Relaxed structures from a DFT study of the reaction O-Ru(C5H5)* + H2O → O-Ru(OH)* + CpH (co-reactant's ligand exchange; following O-H* + RuCp2 → O-Ru(C5H5)* + CpH; the grafted Ru is bonded to one O and one OH of the surface) on α-cristobalite SiO2(101) with 4.9 single silanols per nm²

They can include metastable forms and reference structures, such as a clean host or a free molecule. Learned potentials proposed many of the starting structures, and made any amorphous part.

A slab (H16O65RuSi32), relaxed in r2SCAN+rVV10 with the first 40 atoms held:
114
Lattice="12.8567 0 0 -2.0524 12.6918 0 0 0 25" pbc="T T F"
H 7.08 2.814 6
H 3.353 5.987 6
H -0.375 9.16 6
H 8.755 12.333 6
H 1.73 0.184 6.474
H 10.859 3.357 6.474
H 7.132 6.53 6.474
H 3.405 9.703 6.474
O 5.86 1.102 7.332
O 2.133 4.275 7.332
O 11.262 7.448 7.332
O 7.535 10.621 7.332
Si 6.589 2.542 7.355
Si 2.862 5.715 7.355
Si -0.866 8.888 7.355
Si 8.264 12.061 7.355
Si 2.254 0.295 7.843
O 9.267 0.518 7.774
Si 11.383 3.467 7.843
O 5.539 3.691 7.774
Si 7.656 6.64 7.843
O 1.812 6.864 7.774
Si 3.929 9.813 7.843
O 10.941 10.037 7.774
O 0 2.816 7.898
O 9.129 5.989 7.898
O 5.402 9.162 7.898
O 1.675 12.335 7.898
Si 5.232 0.017 8.345
O 2.383 1.84 8.29
Si 1.505 3.19 8.345
O 11.512 5.013 8.29
Si 10.634 6.363 8.345
O 7.785 8.186 8.29
Si 6.907 9.536 8.345
O 4.058 11.358 8.29
O 7.806 2.577 8.414
O 4.078 5.75 8.414
O 0.351 8.923 8.414
O 9.481 12.096 8.414
Si 9.102 1.719 8.849
O 10.409 2.669 8.867
Si 5.379 4.893 8.852
O 6.682 5.848 8.864
Si 1.65 8.068 8.857
O 2.958 9.015 8.86
Si 10.781 11.235 8.857
O -0.782 12.201 8.862
O 5.265 0.709 9.792
O 10.666 6.996 9.826
O 6.9 10.18 9.83
O 1.523 3.76 9.864
O 8.875 1.14 10.343
O 5.195 4.327 10.355
O 1.454 7.517 10.361
O 10.597 10.653 10.353
O 1.695 11.623 10.99
Si 4.497 0.343 11.154
O 9.259 5.283 11.229
O 0.009 2.172 11.339
Si 0.877 3.541 11.326
Si 10.011 6.719 11.268
O 5.548 8.444 11.251
Si 6.293 9.879 11.292
O 3.516 1.563 11.547
O 8.969 7.899 11.618
O -0.064 4.803 11.669
O 5.24 11.032 11.727
Si 9.35 1.318 11.876
Si 5.676 4.502 11.892
Si 1.943 7.77 11.89
Si 11.097 10.832 11.889
O 10.799 0.646 12.1
O 7.16 3.915 12.115
O 3.404 7.116 12.109
O -0.28 10.265 12.122
O 5.669 0.304 12.287
O 9.512 2.869 12.287
O 5.748 6.05 12.335
O 2.084 9.327 12.262
Si 1.267 10.741 12.331
O -1.72 12.402 12.289
Si 12.332 1.065 12.39
Si 8.708 4.269 12.374
O 11.169 6.753 12.393
Si 4.948 7.452 12.394
O 7.481 9.928 12.383
O 2.024 3.464 12.478
Si 3.397 2.648 12.74
O 8.272 0.56 12.827
O 4.644 3.657 12.807
Si -0.338 5.954 12.778
Si 8.778 9.039 12.757
O 10.064 10.012 12.833
Si 4.975 12.239 12.759
O 0.9 6.984 12.853
O 1.586 11.619 13.597
O 8.931 4.965 13.83
O 5.122 8.173 13.844
O 12.54 1.746 13.864
O 3.32 1.867 14.198
H 9.835 4.937 14.173
O -0.687 5.273 14.216
H 6.017 8.191 14.209
O 8.419 8.341 14.182
H 8.751 7.451 14.338
H 4.346 10.726 14.32
O 4.583 11.665 14.268
Ru 4.89 0.348 14.404
H 2.477 1.458 14.43
H -0.149 4.527 14.495
H 12.191 1.263 14.618
O 4.869 0.85 16.223
H 5.402 0.276 16.787

A slab (H16O65RuSi32), relaxed in r2SCAN+rVV10 with the first 40 atoms held:
114
Lattice="12.8567 0 0 -2.0524 12.6918 0 0 0 25" pbc="T T F"
H 7.08 2.814 6
H 3.353 5.987 6
H -0.375 9.16 6
H 8.755 12.333 6
H 1.73 0.184 6.474
H 10.859 3.357 6.474
H 7.132 6.53 6.474
H 3.405 9.703 6.474
O 5.86 1.102 7.332
O 2.133 4.275 7.332
O 11.262 7.448 7.332
O 7.535 10.621 7.332
Si 6.589 2.542 7.355
Si 2.862 5.715 7.355
Si -0.866 8.888 7.355
Si 8.264 12.061 7.355
Si 2.254 0.295 7.843
O 9.267 0.518 7.774
Si 11.383 3.467 7.843
O 5.539 3.691 7.774
Si 7.656 6.64 7.843
O 1.812 6.864 7.774
Si 3.929 9.813 7.843
O 10.941 10.037 7.774
O 0 2.816 7.898
O 9.129 5.989 7.898
O 5.402 9.162 7.898
O 1.675 12.335 7.898
Si 5.232 0.017 8.345
O 2.383 1.84 8.29
Si 1.505 3.19 8.345
O 11.512 5.013 8.29
Si 10.634 6.363 8.345
O 7.785 8.186 8.29
Si 6.907 9.536 8.345
O 4.058 11.358 8.29
O 7.806 2.577 8.414
O 4.078 5.75 8.414
O 0.351 8.923 8.414
O 9.481 12.096 8.414
Si 9.102 1.719 8.85
O 10.409 2.669 8.867
Si 5.378 4.891 8.857
O 6.682 5.847 8.864
Si 1.651 8.069 8.859
O 2.959 9.016 8.86
Si 10.78 11.235 8.853
O -0.78 12.199 8.864
O 5.245 0.73 9.778
O 10.67 6.992 9.827
O 6.905 10.178 9.831
O 1.531 3.78 9.854
O 8.89 1.139 10.348
O 10.582 10.644 10.342
O 5.197 4.327 10.362
O 1.461 7.534 10.371
O 1.807 11.629 11.097
Si 4.567 0.376 11.189
O 9.274 5.274 11.235
O 0.065 2.165 11.329
Si 0.895 3.556 11.317
Si 10.022 6.711 11.271
O 5.581 8.426 11.258
Si 6.315 9.865 11.297
O 3.542 1.559 11.591
O 8.98 7.891 11.625
O -0.073 4.796 11.664
O 5.253 11.006 11.742
Si 9.398 1.311 11.874
Si 5.689 4.488 11.9
Si 1.96 7.766 11.901
Si -1.735 10.813 11.864
O -0.253 10.239 12.042
O 10.856 0.655 12.074
O 7.174 3.898 12.105
O 3.424 7.11 12.098
O 5.818 0.431 12.23
O 9.533 2.861 12.296
O 5.765 6.035 12.346
O 2.099 9.311 12.319
O -1.674 12.382 12.262
Si 12.392 1.051 12.371
Si 8.718 4.257 12.376
O 11.18 6.75 12.397
Si 4.968 7.438 12.398
O 7.51 9.93 12.381
Si 1.273 10.723 12.38
O 2.047 3.506 12.461
Si 5.027 12.25 12.732
O 8.368 0.513 12.846
Si 3.397 2.666 12.76
O 4.66 3.65 12.829
Si -0.328 5.947 12.778
Si 8.804 9.037 12.758
O 10.098 10.002 12.828
O 0.922 6.96 12.854
O 1.479 11.576 13.686
O 8.934 4.95 13.835
O 5.137 8.16 13.848
O -0.236 1.71 13.855
O 3.209 1.897 14.223
H 9.835 4.917 14.183
O -0.681 5.272 14.219
H 6.027 8.156 14.224
O 8.447 8.351 14.19
O 4.554 11.748 14.242
H 2.322 1.534 14.357
H 8.786 7.465 14.355
H 4.409 10.799 14.362
Ru 4.774 0.364 14.464
H -0.092 4.589 14.55
H 12.263 1.22 14.6
O 5.805 1.74 15.31
H 6.736 1.514 15.423

A slab (H16O65RuSi32, net moment 2 μB), relaxed in r2SCAN+rVV10 with the first 40 atoms held:
114
Lattice="12.8567 0 0 -2.0524 12.6918 0 0 0 25" pbc="T T F"
H 7.08 2.814 6
H 3.353 5.987 6
H -0.375 9.16 6
H 8.755 12.333 6
H 1.73 0.184 6.474
H 10.859 3.357 6.474
H 7.132 6.53 6.474
H 3.405 9.703 6.474
O 5.86 1.102 7.332
O 2.133 4.275 7.332
O 11.262 7.448 7.332
O 7.535 10.621 7.332
Si 6.589 2.542 7.355
Si 2.862 5.715 7.355
Si -0.866 8.888 7.355
Si 8.264 12.061 7.355
Si 2.254 0.295 7.843
O 9.267 0.518 7.774
Si 11.383 3.467 7.843
O 5.539 3.691 7.774
Si 7.656 6.64 7.843
O 1.812 6.864 7.774
Si 3.929 9.813 7.843
O 10.941 10.037 7.774
O 0 2.816 7.898
O 9.129 5.989 7.898
O 5.402 9.162 7.898
O 1.675 12.335 7.898
Si 5.232 0.017 8.345
O 2.383 1.84 8.29
Si 1.505 3.19 8.345
O 11.512 5.013 8.29
Si 10.634 6.363 8.345
O 7.785 8.186 8.29
Si 6.907 9.536 8.345
O 4.058 11.358 8.29
O 7.806 2.577 8.414
O 4.078 5.75 8.414
O 0.351 8.923 8.414
O 9.481 12.096 8.414
Si 9.102 1.719 8.85
O 10.409 2.669 8.867
Si 5.379 4.891 8.857
O 6.682 5.847 8.864
Si 1.651 8.069 8.86
O 2.959 9.016 8.86
Si 10.78 11.235 8.853
O -0.78 12.198 8.865
O 5.247 0.721 9.783
O 10.669 6.993 9.827
O 6.909 10.18 9.829
O 1.53 3.784 9.852
O 8.892 1.14 10.349
O 10.576 10.643 10.34
O 5.197 4.329 10.364
O 1.461 7.536 10.372
O 1.808 11.641 11.13
Si 4.572 0.386 11.199
O 9.268 5.279 11.236
O 0.066 2.168 11.327
Si 0.891 3.563 11.314
Si 10.017 6.715 11.27
O 5.57 8.436 11.252
Si 6.31 9.871 11.292
O 3.549 1.577 11.585
O 8.976 7.897 11.621
O -0.08 4.801 11.658
O 5.251 11.021 11.722
Si 9.4 1.315 11.874
Si 5.686 4.496 11.902
Si 1.956 7.769 11.904
Si -1.741 10.813 11.861
O -0.26 10.233 12.036
O 10.859 0.662 12.076
O 7.17 3.903 12.111
O 3.42 7.114 12.103
O 5.825 0.45 12.24
O 9.53 2.865 12.295
O 5.766 6.045 12.342
O 2.092 9.314 12.325
O -1.672 12.383 12.256
Si 12.396 1.053 12.369
Si 8.715 4.261 12.378
O 11.174 6.755 12.397
Si 4.964 7.446 12.396
O 7.5 9.932 12.382
Si 1.259 10.722 12.396
O 2.042 3.518 12.458
Si 5.031 12.253 12.727
O 8.375 0.513 12.848
Si 3.393 2.679 12.757
O 4.653 3.666 12.833
Si -0.334 5.95 12.775
Si 8.797 9.041 12.756
O 10.089 10.009 12.827
O 0.917 6.96 12.854
O 1.436 11.554 13.72
O 8.935 4.955 13.836
O 5.139 8.171 13.845
O -0.224 1.709 13.854
O 3.197 1.899 14.213
H 9.838 4.922 14.181
O -0.687 5.27 14.215
H 6.03 8.164 14.218
O 8.44 8.352 14.186
O 4.559 11.728 14.228
H 2.306 1.542 14.336
H 4.436 10.776 14.34
H 8.78 7.466 14.351
Ru 4.757 0.341 14.451
H -0.098 4.586 14.543
H 12.278 1.217 14.599
O 5.826 1.738 15.217
H 6.751 1.493 15.339

A slab (H16O65RuSi32), relaxed in r2SCAN+rVV10 with the first 40 atoms held:
114
Lattice="12.8567 0 0 -2.0524 12.6918 0 0 0 25" pbc="T T F"
H 7.08 2.814 6
H 3.353 5.987 6
H -0.375 9.16 6
H 8.755 12.333 6
H 1.73 0.184 6.474
H 10.859 3.357 6.474
H 7.132 6.53 6.474
H 3.405 9.703 6.474
O 5.86 1.102 7.332
O 2.133 4.275 7.332
O 11.262 7.448 7.332
O 7.535 10.621 7.332
Si 6.589 2.542 7.355
Si 2.862 5.715 7.355
Si -0.866 8.888 7.355
Si 8.264 12.061 7.355
Si 2.254 0.295 7.843
O 9.267 0.518 7.774
Si 11.383 3.467 7.843
O 5.539 3.691 7.774
Si 7.656 6.64 7.843
O 1.812 6.864 7.774
Si 3.929 9.813 7.843
O 10.941 10.037 7.774
O 0 2.816 7.898
O 9.129 5.989 7.898
O 5.402 9.162 7.898
O 1.675 12.335 7.898
Si 5.232 0.017 8.345
O 2.383 1.84 8.29
Si 1.505 3.19 8.345
O 11.512 5.013 8.29
Si 10.634 6.363 8.345
O 7.785 8.186 8.29
Si 6.907 9.536 8.345
O 4.058 11.358 8.29
O 7.806 2.577 8.414
O 4.078 5.75 8.414
O 0.351 8.923 8.414
O 9.481 12.096 8.414
Si 1.647 8.07 8.838
Si 9.105 1.717 8.86
O 10.407 2.675 8.861
Si 5.38 4.896 8.859
O 6.682 5.849 8.863
O 2.955 9.014 8.868
Si 10.779 11.238 8.853
O -0.775 12.194 8.862
O 5.234 0.626 9.837
O 1.525 3.828 9.828
O 10.649 7.009 9.822
O 6.97 10.151 9.822
O 1.405 7.497 10.33
O 10.593 10.657 10.349
O 8.919 1.159 10.363
O 5.194 4.395 10.387
O 9.2 5.348 11.245
Si 4.59 0.443 11.303
O 0.061 2.181 11.256
Si 0.851 3.593 11.271
Si 9.97 6.774 11.262
O 5.427 8.591 11.282
Si 6.252 9.998 11.25
O 1.648 11.777 11.35
O 5.274 11.257 11.435
O 3.632 1.715 11.592
O -0.152 4.82 11.596
O 8.948 7.977 11.596
Si 1.9 7.691 11.845
Si 9.362 1.354 11.913
Si 5.651 4.616 11.929
Si 11.052 10.866 11.889
O 3.368 7.064 12.056
O -0.337 10.238 12.145
O 10.85 0.771 12.156
O 7.115 4.006 12.189
O 2.093 9.286 12.2
O 9.464 2.927 12.287
O 5.759 6.187 12.342
O -1.683 12.436 12.256
O 5.75 0.428 12.417
Si 12.4 1.128 12.386
O 2.002 3.622 12.409
Si 8.678 4.327 12.4
O 11.134 6.798 12.388
Si 4.877 7.531 12.364
O 7.394 9.972 12.393
Si 1.185 10.683 12.456
Si -0.404 5.937 12.742
Si 8.712 9.101 12.747
Si 5.017 12.21 12.744
Si 3.353 2.802 12.756
O 0.857 6.959 12.833
O 9.986 10.096 12.829
O 8.321 0.563 12.854
O 4.584 3.847 12.869
O -0.212 1.801 13.851
O 8.929 5.029 13.851
O 4.859 8.26 13.86
Ru 3.235 9.843 13.985
O 1.586 11.031 13.967
O 4.823 11.278 14.017
H 0.691 1.741 14.19
O 3.024 2.057 14.167
H 9.836 4.991 14.185
O -0.735 5.216 14.163
O 8.382 8.378 14.163
H 5.707 8.555 14.225
H -0.352 4.347 14.324
H 8.666 7.465 14.278
H 3.537 1.273 14.39
H 4.389 11.024 15.61
O 3.766 10.334 15.971
H 3.016 10.806 16.353

A slab (H16O65RuSi32), relaxed in r2SCAN+rVV10 with the first 40 atoms held:
114
Lattice="12.8567 0 0 -2.0524 12.6918 0 0 0 25" pbc="T T F"
H 7.08 2.814 6
H 3.353 5.987 6
H -0.375 9.16 6
H 8.755 12.333 6
H 1.73 0.184 6.474
H 10.859 3.357 6.474
H 7.132 6.53 6.474
H 3.405 9.703 6.474
O 5.86 1.102 7.332
O 2.133 4.275 7.332
O 11.262 7.448 7.332
O 7.535 10.621 7.332
Si 6.589 2.542 7.355
Si 2.862 5.715 7.355
Si -0.866 8.888 7.355
Si 8.264 12.061 7.355
Si 2.254 0.294 7.843
O 9.266 0.518 7.774
Si 11.383 3.467 7.843
O 5.539 3.691 7.774
Si 7.656 6.64 7.843
O 1.812 6.864 7.774
Si 3.929 9.813 7.843
O 10.942 10.037 7.774
O 0 2.816 7.898
O 9.129 5.989 7.898
O 5.402 9.162 7.898
O 1.675 12.335 7.898
Si 5.232 0.017 8.345
O 2.383 1.84 8.29
Si 1.505 3.19 8.345
O 11.512 5.013 8.29
Si 10.634 6.363 8.345
O 7.785 8.186 8.29
Si 6.907 9.536 8.345
O 4.058 11.358 8.29
O 7.806 2.577 8.414
O 4.078 5.75 8.414
O 0.351 8.923 8.414
O 9.48 12.096 8.414
Si 9.109 1.722 8.846
O 10.409 2.677 8.864
Si 5.376 4.891 8.85
O 6.678 5.847 8.864
Si 1.65 8.061 8.852
O 2.949 9.023 8.864
Si 10.779 11.238 8.85
O -0.772 12.191 8.864
O 5.248 0.645 9.837
O 1.545 3.851 9.813
O 10.64 7.014 9.822
O 6.909 10.165 9.834
O 8.943 1.138 10.344
O 5.184 4.287 10.335
O 1.467 7.451 10.336
O 10.571 10.672 10.346
O 0.137 2.166 11.221
Si 4.607 0.428 11.298
Si 0.885 3.601 11.256
O 9.199 5.394 11.284
Si 9.997 6.802 11.286
O 5.456 8.554 11.328
Si 6.283 9.938 11.3
O 1.797 11.696 11.327
O -0.155 4.783 11.598
O 9.001 8.022 11.638
O 3.599 1.633 11.656
O 5.286 11.173 11.652
Si 9.478 1.397 11.851
Si 5.706 4.516 11.852
Si 1.964 7.648 11.865
Si -1.757 10.875 11.864
O -0.296 10.217 12.034
O 10.934 0.76 12.102
O 7.167 3.867 12.062
O 3.434 7.032 12.102
O 9.588 2.963 12.194
O 5.842 6.085 12.181
O 2.08 9.219 12.214
O -1.592 12.44 12.235
O 5.799 0.48 12.408
Si 12.484 1.123 12.357
O 2.05 3.636 12.379
Si 8.691 4.301 12.369
O 11.187 6.8 12.38
Si 4.975 7.428 12.405
O 7.454 9.98 12.41
Si 1.237 10.582 12.367
Si -0.373 5.91 12.747
Si 5.099 12.363 12.715
O 8.427 0.635 12.827
Si 3.372 2.797 12.766
O 4.661 3.764 12.836
O 0.918 6.882 12.833
Si 8.792 9.141 12.8
O 10.059 10.143 12.853
O -0.161 1.805 13.822
O 8.798 4.886 13.873
O 5.303 7.912 13.906
O 1.409 11.161 13.884
H 0.735 1.76 14.182
O 2.997 2.154 14.215
H 9.672 5.112 14.212
O -0.713 5.193 14.166
O 4.864 11.735 14.245
H -0.409 4.288 14.292
O 8.623 8.495 14.269
H 7.809 8.005 14.43
H 4.795 8.578 14.42
H 3.623 1.563 14.643
H 5.517 11.105 14.589
Ru 2.985 11.069 14.863
O 4.128 9.7 15.535
H 3.727 9.182 16.242

A slab (H16O65RuSi32), relaxed in r2SCAN+rVV10 with the first 40 atoms held:
114
Lattice="12.8567 0 0 -2.0524 12.6918 0 0 0 25" pbc="T T F"
H 7.08 2.814 6
H 3.353 5.987 6
H -0.375 9.16 6
H 8.755 12.333 6
H 1.73 0.184 6.474
H 10.859 3.357 6.474
H 7.132 6.53 6.474
H 3.405 9.703 6.474
O 5.86 1.102 7.332
O 2.133 4.275 7.332
O 11.262 7.448 7.332
O 7.535 10.621 7.332
Si 6.589 2.542 7.355
Si 2.862 5.715 7.355
Si -0.866 8.888 7.355
Si 8.264 12.061 7.355
Si 2.254 0.294 7.843
O 9.266 0.518 7.774
Si 11.383 3.467 7.843
O 5.539 3.691 7.774
Si 7.656 6.64 7.843
O 1.812 6.864 7.774
Si 3.929 9.813 7.843
O 10.942 10.037 7.774
O 0 2.816 7.898
O 9.129 5.989 7.898
O 5.402 9.162 7.898
O 1.675 12.335 7.898
Si 5.232 0.017 8.345
O 2.383 1.84 8.29
Si 1.505 3.19 8.345
O 11.512 5.013 8.29
Si 10.634 6.363 8.345
O 7.785 8.186 8.29
Si 6.907 9.536 8.345
O 4.058 11.358 8.29
O 7.806 2.577 8.414
O 4.078 5.75 8.414
O 0.351 8.923 8.414
O 9.48 12.096 8.414
Si 9.109 1.722 8.845
Si 10.778 11.238 8.85
O 10.409 2.678 8.864
Si 5.376 4.891 8.85
O 6.678 5.847 8.863
Si 1.65 8.062 8.854
O 2.95 9.023 8.864
O -0.773 12.19 8.864
O 5.251 0.635 9.841
O 1.547 3.855 9.811
O 10.641 7.016 9.821
O 6.911 10.163 9.834
O 8.947 1.138 10.343
O 5.184 4.283 10.333
O 1.472 7.462 10.342
O 10.556 10.674 10.344
O 0.152 2.162 11.22
Si 4.611 0.418 11.303
Si 0.891 3.601 11.256
O 9.194 5.399 11.278
Si 9.997 6.803 11.285
O 5.455 8.557 11.332
Si 6.288 9.938 11.301
O 1.793 11.692 11.341
O -0.154 4.778 11.6
O 9.004 8.024 11.638
O 3.608 1.629 11.656
O 5.297 11.178 11.654
Si 9.487 1.404 11.846
Si 5.706 4.513 11.85
Si 1.963 7.655 11.875
Si 11.095 10.87 11.858
O -0.305 10.2 12.004
O 10.942 0.765 12.097
O 7.168 3.865 12.061
O 3.435 7.044 12.115
O 9.596 2.971 12.184
O 5.841 6.083 12.172
O 2.07 9.224 12.243
O -1.588 12.433 12.233
O 5.805 0.47 12.415
Si 12.493 1.12 12.354
O 2.059 3.642 12.375
Si 8.692 4.303 12.365
O 11.186 6.794 12.38
Si 4.981 7.428 12.408
O 7.457 9.98 12.412
Si 1.214 10.586 12.384
Si -0.374 5.906 12.748
Si 5.116 12.368 12.717
O 8.436 0.649 12.826
Si 3.375 2.793 12.763
O 4.663 3.761 12.838
O 0.918 6.878 12.834
Si 8.794 9.139 12.803
O 10.059 10.142 12.856
O -0.153 1.802 13.819
O 8.801 4.885 13.869
O 5.327 7.901 13.908
O 1.347 11.167 13.896
H 0.746 1.764 14.174
O 2.993 2.141 14.208
H 9.675 5.114 14.206
O -0.715 5.189 14.166
H -0.413 4.284 14.292
O 8.622 8.489 14.269
O 4.9 11.736 14.25
H 7.803 8.006 14.427
H 4.838 8.577 14.43
H 3.555 1.448 14.563
H 5.558 11.113 14.597
Ru 2.999 11.026 14.823
O 4.196 9.696 15.548
H 3.806 9.155 16.242

A slab (H16O65RuSi32), relaxed in r2SCAN+rVV10 with the first 40 atoms held:
114
Lattice="12.8567 0 0 -2.0524 12.6918 0 0 0 25" pbc="T T F"
H 7.08 2.814 6
H 3.353 5.987 6
H -0.375 9.16 6
H 8.755 12.333 6
H 1.73 0.184 6.474
H 10.859 3.357 6.474
H 7.132 6.53 6.474
H 3.405 9.703 6.474
O 5.86 1.102 7.332
O 2.133 4.275 7.332
O 11.262 7.448 7.332
O 7.535 10.621 7.332
Si 6.589 2.542 7.355
Si 2.862 5.715 7.355
Si -0.866 8.888 7.355
Si 8.264 12.061 7.355
Si 2.254 0.295 7.843
O 9.267 0.518 7.774
Si 11.383 3.467 7.843
O 5.539 3.691 7.774
Si 7.656 6.64 7.843
O 1.812 6.864 7.774
Si 3.929 9.813 7.843
O 10.941 10.037 7.774
O 0 2.816 7.898
O 9.129 5.989 7.898
O 5.402 9.162 7.898
O 1.675 12.335 7.898
Si 5.232 0.017 8.345
O 2.383 1.84 8.29
Si 1.505 3.19 8.345
O 11.512 5.013 8.29
Si 10.634 6.363 8.345
O 7.785 8.186 8.29
Si 6.907 9.536 8.345
O 4.058 11.358 8.29
O 7.806 2.577 8.414
O 4.078 5.75 8.414
O 0.351 8.923 8.414
O 9.481 12.096 8.414
Si 1.641 8.063 8.837
Si 9.108 1.721 8.85
O 10.408 2.678 8.861
Si 5.379 4.895 8.857
O 6.68 5.851 8.862
O 2.952 9.011 8.872
Si 10.781 11.237 8.856
O -0.773 12.193 8.863
O 5.25 0.617 9.843
O 1.548 3.835 9.821
O 10.677 7.017 9.815
O 6.905 10.154 9.838
O 8.937 1.152 10.348
O 1.351 7.447 10.301
O 5.207 4.366 10.376
O 10.606 10.665 10.358
O 0.173 2.084 11.203
O 9.211 5.346 11.198
Si 4.635 0.392 11.318
Si 0.892 3.532 11.258
Si 10.009 6.754 11.253
O 5.479 8.537 11.331
Si 6.288 9.951 11.316
O 1.76 11.681 11.337
O 3.626 1.614 11.642
O -0.185 4.685 11.601
O 8.999 7.955 11.602
O 5.297 11.167 11.676
Si 1.91 7.552 11.803
Si 9.444 1.383 11.87
Si 5.693 4.548 11.913
O 3.399 6.935 11.853
Si 11.097 10.834 11.894
O 10.915 0.758 12.09
O 7.168 3.947 12.138
O -0.284 10.203 12.109
O 9.572 2.954 12.227
O 2.093 9.135 12.177
Si 4.86 7.425 12.315
O -1.632 12.391 12.307
O 5.802 0.419 12.426
Si 12.463 1.092 12.362
O 2.049 3.586 12.387
Si 8.721 4.316 12.355
O 5.79 6.114 12.354
O 11.177 6.731 12.374
O 7.475 9.932 12.407
Si 1.259 10.562 12.392
Si -0.397 5.82 12.737
O 8.399 0.648 12.837
Si 3.38 2.751 12.769
O 0.912 6.777 12.799
Si 8.783 9.057 12.775
O 10.06 10.049 12.846
Si 5.105 12.305 12.836
O 4.646 3.754 12.852
O -0.185 1.825 13.805
O 8.951 5.019 13.808
O 4.651 8.091 13.817
O 1.769 10.875 13.889
H 0.697 1.742 14.193
O 3.024 2.081 14.207
H 9.848 4.959 14.166
O -0.754 5.115 14.158
O 8.497 8.321 14.188
Ru 2.88 9.298 14.238
H -0.426 4.219 14.298
H 8.729 7.389 14.264
O 5.027 11.698 14.319
H 4.338 11.002 14.448
H 5.366 8.194 14.457
H 3.632 1.435 14.579
O 3.348 8.748 15.949
H 2.594 8.658 16.547

A slab (H16O65RuSi32, net moment 2 μB), relaxed in r2SCAN+rVV10 with the first 40 atoms held:
114
Lattice="12.8567 0 0 -2.0524 12.6918 0 0 0 25" pbc="T T F"
H 7.08 2.814 6
H 3.353 5.987 6
H -0.375 9.16 6
H 8.755 12.333 6
H 1.73 0.184 6.474
H 10.859 3.357 6.474
H 7.132 6.53 6.474
H 3.405 9.703 6.474
O 5.86 1.102 7.332
O 2.133 4.275 7.332
O 11.262 7.448 7.332
O 7.535 10.621 7.332
Si 6.589 2.542 7.355
Si 2.862 5.715 7.355
Si -0.866 8.888 7.355
Si 8.264 12.061 7.355
Si 2.254 0.295 7.843
O 9.267 0.518 7.774
Si 11.383 3.467 7.843
O 5.539 3.691 7.774
Si 7.656 6.64 7.843
O 1.812 6.864 7.774
Si 3.929 9.813 7.843
O 10.941 10.037 7.774
O 0 2.816 7.898
O 9.129 5.989 7.898
O 5.402 9.162 7.898
O 1.675 12.335 7.898
Si 5.232 0.017 8.345
O 2.383 1.84 8.29
Si 1.505 3.19 8.345
O 11.512 5.013 8.29
Si 10.634 6.363 8.345
O 7.785 8.186 8.29
Si 6.907 9.536 8.345
O 4.058 11.358 8.29
O 7.806 2.577 8.414
O 4.078 5.75 8.414
O 0.351 8.923 8.414
O 9.481 12.096 8.414
Si 9.111 1.723 8.843
Si 1.642 8.063 8.832
O 10.408 2.682 8.859
Si 5.379 4.894 8.856
O 6.678 5.853 8.863
O 2.952 9.01 8.873
Si 10.779 11.237 8.857
O -0.773 12.189 8.863
O 1.552 3.836 9.82
O 10.687 7.025 9.811
O 6.88 10.145 9.847
O 5.266 0.594 9.856
O 8.956 1.145 10.333
O 1.358 7.421 10.286
O 5.206 4.358 10.372
O 10.58 10.672 10.358
O 0.185 2.083 11.204
O 9.198 5.377 11.184
Si 10.019 6.767 11.249
Si 4.651 0.368 11.335
Si 0.906 3.528 11.26
Si 6.298 9.966 11.344
O 1.762 11.668 11.348
O 5.482 8.554 11.399
O 3.646 1.601 11.642
O -0.17 4.68 11.608
O 9.022 7.977 11.602
O 5.329 11.184 11.749
Si 9.464 1.413 11.847
Si 1.909 7.538 11.784
Si 5.706 4.53 11.905
O 3.404 6.937 11.875
Si 11.092 10.837 11.888
O 10.922 0.765 12.091
O 7.185 3.933 12.115
O -0.296 10.191 12.063
O 9.62 2.99 12.169
O 2.063 9.123 12.165
Si 8.734 4.325 12.331
O 5.801 6.097 12.344
Si 4.872 7.406 12.342
O -1.626 12.391 12.305
Si 12.472 1.093 12.363
O 2.071 3.582 12.381
O 11.186 6.725 12.37
O 7.503 9.948 12.413
Si 1.23 10.566 12.41
O 5.793 0.387 12.473
Si -0.39 5.815 12.741
O 8.381 0.744 12.805
Si 3.397 2.737 12.766
O 0.923 6.772 12.8
Si 8.8 9.064 12.785
O 4.665 3.739 12.852
O 10.075 10.055 12.865
Si 5.139 12.346 12.889
O -0.172 1.825 13.806
O 8.958 5.01 13.793
O 4.672 8.01 13.884
O 1.662 10.856 13.925
Ru 3.035 9.402 14.051
H 0.708 1.735 14.195
O 3.034 2.067 14.204
H 9.849 4.937 14.161
O -0.747 5.118 14.164
O 8.49 8.318 14.188
H -0.411 4.226 14.315
H 8.761 7.398 14.28
O 5.209 11.871 14.407
H 3.615 1.381 14.547
H 5.414 8.182 14.482
H 4.728 11.128 14.83
O 3.901 9.889 15.702
H 3.351 10.482 16.23
